Relaxed crystal structures

CsCuCl2 (Cmcm), relaxed in r2SCAN+rVV10:
{"group": "Cmcm", "cell": {"a": 4.054, "b": 15.023, "c": 7.196}, "sites": [["Cs", "4c", 0, 0.3633, 0.25], ["Cu", "4c", 0, 0.1012, 0.25], ["Cl", "4a", 0, 0, 0], ["Cl", "4c", 0, 0.6758, 0.25]]}

CsCu2Cl3 (Cmcm), relaxed in r2SCAN+rVV10:
{"group": "Cmcm", "cell": {"a": 9.528, "b": 11.57, "c": 5.357}, "sites": [["Cs", "4c", 0, 0.6768, 0.25], ["Cu", "8e", 0.1593, 0, 0], ["Cl", "4c", 0, 0.1159, 0.25], ["Cl", "8g", 0.2813, 0.8767, 0.25]]}

CaCuICl2 (P-3m1), relaxed in r2SCAN+rVV10:
{"group": "P-3m1", "cell": {"a": 4.087, "c": 18.743}, "sites": [["Cu", "2d", "1/3", "2/3", 0.0355], ["I", "2d", "1/3", "2/3", 0.8982], ["Cl", "2d", "1/3", "2/3", 0.2726], ["Ca", "2c", 0, 0, 0.347], ["Cl", "2d", "1/3", "2/3", 0.5785]]}

Li3CuCl4 (Pm-3m), relaxed in r2SCAN+rVV10:
{"group": "Pm-3m", "cell": {"a": 5.07}, "sites": [["Cu", "1a", 0, 0, 0], ["Li", "3c", 0, 0.5, 0.5], ["Cl", "3d", 0.5, 0, 0], ["Cl", "1b", 0.5, 0.5, 0.5]]}

Li3CuCl4 (I4/mmm), relaxed in r2SCAN+rVV10:
{"group": "I4/mmm", "cell": {"a": 5.061, "c": 10.18}, "sites": [["Cu", "2a", 0, 0, 0], ["Li", "2b", 0, 0, 0.5], ["Li", "4d", 0, 0.5, 0.25], ["Cl", "4c", 0, 0.5, 0], ["Cl", "4e", 0, 0, 0.2508]]}

Li4CuCl5 (I4/mmm), relaxed in r2SCAN+rVV10:
{"group": "I4/mmm", "cell": {"a": 3.584, "c": 25.413}, "sites": [["Cu", "2a", 0, 0, 0], ["Li", "4e", 0, 0, 0.2002], ["Li", "4e", 0, 0, 0.4005], ["Cl", "2b", 0, 0, 0.5], ["Cl", "4e", 0, 0, 0.0996], ["Cl", "4e", 0, 0, 0.3001]]}

Li4CuCl5 (R3m), relaxed in r2SCAN+rVV10:
{"group": "R3m", "cell": {"a": 3.824, "c": 46.724}, "sites": [["Cu", "3a", 0, 0, 0], ["Li", "3a", 0, 0, 0.2005], ["Li", "3a", 0, 0, 0.3991], ["Li", "3a", 0, 0, 0.6009], ["Li", "3a", 0, 0, 0.7998], ["Cl", "3a", 0, 0, 0.0495], ["Cl", "3a", 0, 0, 0.2509], ["Cl", "3a", 0, 0, 0.4495], ["Cl", "3a", 0, 0, 0.6511], ["Cl", "3a", 0, 0, 0.8502]]}

Li4CuCl5 (C2/c), relaxed in r2SCAN+rVV10:
{"group": "C2/c", "cell": {"a": 26.071, "b": 3.579, "c": 7.141, "beta": 97.87}, "sites": [["Cu", "4a", 0, 0, 0], ["Cl", "4e", 0, 0.4161, 0.25], ["Cl", "8f", 0.102, 0, 0.051], ["Li", "8f", 0.1019, 0.497, 0.3009], ["Li", "8f", 0.2007, 0, 0.1003], ["Cl", "8f", 0.2006, 0.5002, 0.3503]]}

Li4CuCl5 (P63mc), relaxed in r2SCAN+rVV10:
{"group": "P6_3mc", "cell": {"a": 3.837, "c": 31.004}, "sites": [["Cu", "2b", "1/3", "2/3", 0], ["Li", "2b", "1/3", "2/3", 0.1993], ["Li", "2b", "1/3", "2/3", 0.4004], ["Li", "2b", "1/3", "2/3", 0.5986], ["Li", "2b", "1/3", "2/3", 0.8], ["Cl", "2b", "1/3", "2/3", 0.0747], ["Cl", "2b", "1/3", "2/3", 0.2753], ["Cl", "2b", "1/3", "2/3", 0.4766], ["Cl", "2b", "1/3", "2/3", 0.6746], ["Cl", "2b", "1/3", "2/3", 0.8759]]}

Li3CuCl4 (I4/mcm), relaxed in r2SCAN+rVV10:
{"group": "I4/mcm", "cell": {"a": 7.17, "c": 10.21}, "sites": [["Cu", "4d", 0, 0.5, 0], ["Li", "4c", 0, 0, 0], ["Li", "8e", 0.25, 0.25, 0.25], ["Cl", "4a", 0, 0, 0.25], ["Cl", "4b", 0, 0.5, 0.25], ["Cl", "8h", 0.2368, 0.7368, 0]]}

Li4CuCl5 (Cmmm), relaxed in r2SCAN+rVV10:
{"group": "Cmmm", "cell": {"a": 5.07, "b": 25.392, "c": 5.07}, "sites": [["Cu", "4i", 0, 0.0999, 0], ["Li", "2b", 0.5, 0, 0], ["Li", "2d", 0, 0, 0.5], ["Li", "4i", 0, 0.3006, 0], ["Li", "4j", 0, 0.1999, 0.5], ["Li", "4j", 0, 0.4002, 0.5], ["Cl", "2a", 0, 0, 0], ["Cl", "2c", 0.5, 0, 0.5], ["Cl", "4i", 0, 0.2, 0], ["Cl", "4i", 0, 0.4002, 0], ["Cl", "4j", 0, 0.0999, 0.5], ["Cl", "4j", 0, 0.3003, 0.5]]}
